Relaxed surfaces of TlTaOI4 (C2)

Miller indices refer to the conventional cell with roughly a = 16.0 Å, b = 4.0 Å, c = 8.4 Å, beta = 105.1°. A slab's termination, or an adsorbate's site, needn't be the most stable one. Unless it was free, the lattice is the bulk crystal's, which may come from another functional.

A (100) slab (8 I, 2 O, 2 Ta and 2 Tl atoms), relaxed in r2SCAN+rVV10:
14
Lattice="3.9244 0 0 0 8.2062 0 0 0 25.8313" pbc="T T F"
I 1.957 2.157 7.472
I 1.955 6.039 7.455
Tl 3.907 0.005 9.436
Ta 1.831 4.111 9.445
O 3.899 4.105 9.45
I 1.955 2.171 11.432
I 1.956 6.067 11.396
I 3.918 4.233 14.435
I 3.918 8.129 14.399
Tl 1.945 2.09 16.395
O 1.936 6.196 16.381
Ta 3.793 6.19 16.386
I 3.917 4.261 18.376
I 3.919 8.144 18.359

A (100) slab (12 I, 3 O, 3 Ta and 3 Tl atoms), relaxed in r2SCAN+rVV10 with the first 7 atoms held:
21
Lattice="3.9244 0 0 0 8.2062 0 0 0 32.7696" pbc="T T F"
I 3.92 4.236 14.436
I 3.917 8.129 14.388
Tl 1.946 2.094 16.385
O 1.935 6.197 16.385
Ta 3.792 6.197 16.385
I 3.92 8.159 18.334
I 3.917 4.266 18.381
I 1.957 2.157 7.472
I 1.955 6.039 7.455
Tl 3.907 0.005 9.436
Ta 1.831 4.111 9.445
O 3.899 4.105 9.45
I 1.955 2.171 11.432
I 1.956 6.067 11.396
I 1.955 2.017 21.337
I 1.956 6.327 21.374
Ta 1.831 0.078 23.324
O 3.899 0.084 23.32
Tl 3.907 4.184 23.333
I 1.957 2.032 25.298
I 1.955 6.355 25.314
